Relaxed crystal structures

Ba2Al2I (P63/mmc), relaxed in r2SCAN+rVV10:
{"group": "P6_3/mmc", "cell": {"a": 4.625, "c": 19.455}, "sites": [["Ba", "4e", 0, 0, 0.1216], ["Al", "4f", "1/3", "2/3", 0.5005], ["I", "2c", "1/3", "2/3", 0.25]]}

Li3Al2 (P63/mmc), relaxed in r2SCAN+rVV10:
{"group": "P6_3/mmc", "cell": {"a": 4.427, "c": 10.737}, "sites": [["Li", "4e", 0, 0, 0.1168], ["Al", "4f", "1/3", "2/3", 0.5297], ["Li", "2c", "1/3", "2/3", 0.25]]}

Li3B2 (P63/mmc), relaxed in r2SCAN+rVV10:
{"group": "P6_3/mmc", "cell": {"a": 3.022, "c": 16.804}, "sites": [["Li", "4e", 0, 0, 0.0864], ["B", "4f", "1/3", "2/3", 0.5], ["Li", "2c", "1/3", "2/3", 0.25]]}

Ti2InB2 (P63/mmc), relaxed in r2SCAN+rVV10:
{"group": "P6_3/mmc", "cell": {"a": 3.066, "c": 15.731}, "sites": [["Ti", "4e", 0, 0, 0.0973], ["B", "4f", "1/3", "2/3", 0.5008], ["In", "2c", "1/3", "2/3", 0.25]]}

Be (P63/mmc), relaxed in r2SCAN+rVV10:
{"group": "P6_3/mmc", "cell": {"a": 2.253, "c": 17.947}, "sites": [["Be", "4e", 0, 0, 0.1512], ["Be", "4f", "1/3", "2/3", 0.051], ["Be", "2c", "1/3", "2/3", 0.25]]}

Ti2AlB2 (P63/mmc), relaxed in r2SCAN+rVV10:
{"group": "P6_3/mmc", "cell": {"a": 3.003, "c": 15.303}, "sites": [["Ti", "4e", 0, 0, 0.102], ["B", "4f", "1/3", "2/3", 0.5008], ["Al", "2c", "1/3", "2/3", 0.25]]}

Sc2B2Cl (P63/mmc), relaxed in r2SCAN+rVV10:
{"group": "P6_3/mmc", "cell": {"a": 3.227, "c": 14.378}, "sites": [["Sc", "4e", 0, 0, 0.1135], ["B", "4f", "1/3", "2/3", 0.5029], ["Cl", "2c", "1/3", "2/3", 0.25]]}

Y2B2Cl (P63/mmc), relaxed in r2SCAN+rVV10:
{"group": "P6_3/mmc", "cell": {"a": 3.379, "c": 15.717}, "sites": [["Y", "4e", 0, 0, 0.1143], ["B", "4f", "1/3", "2/3", 0.502], ["Cl", "2c", "1/3", "2/3", 0.25]]}

Li2HgB2 (P63/mmc), relaxed in r2SCAN+rVV10:
{"group": "P6_3/mmc", "cell": {"a": 3.037, "c": 15.801}, "sites": [["Li", "4e", 0, 0, 0.0923], ["B", "4f", "1/3", "2/3", 0.4998], ["Hg", "2c", "1/3", "2/3", 0.25]]}

Sc2AlB2 (P63/mmc), relaxed in r2SCAN+rVV10:
{"group": "P6_3/mmc", "cell": {"a": 3.151, "c": 16.577}, "sites": [["Sc", "4e", 0, 0, 0.1042], ["B", "4f", "1/3", "2/3", 0.5001], ["Al", "2c", "1/3", "2/3", 0.25]]}

Ti2AlB2 (P63/mmc), relaxed in r2SCAN:
{"group": "P6_3/mmc", "cell": {"a": 3.007, "c": 15.331}, "sites": [["Ti", "4e", 0, 0, 0.1019], ["B", "4f", "1/3", "2/3", 0.5008], ["Al", "2c", "1/3", "2/3", 0.25]]}

Ti2AlB2 (P-6m2), relaxed in r2SCAN+rVV10:
{"group": "P-6m2", "cell": {"a": 3.002, "c": 7.654}, "sites": [["Ti", "2g", 0, 0, 0.2041], ["B", "1c", "1/3", "2/3", 0], ["B", "1e", "2/3", "1/3", 0], ["Al", "1d", "1/3", "2/3", 0.5]]}

Ti2AlB2 (R-3m), relaxed in r2SCAN+rVV10:
{"group": "R-3m", "cell": {"a": 3.004, "c": 23.07}, "sites": [["Ti", "6c", 0, 0, 0.4325], ["B", "6c", 0, 0, 0.1674], ["Al", "3a", 0, 0, 0]]}
